Relaxed crystal structures

Ti2ZnC (P63/mmc), relaxed in LDA:
{"group": "P6_3/mmc", "cell": {"a": 2.993, "c": 13.392}, "sites": [["Ti", "4f", "1/3", "2/3", 0.5852], ["Zn", "2c", "1/3", "2/3", 0.25], ["C", "2a", 0, 0, 0]]}
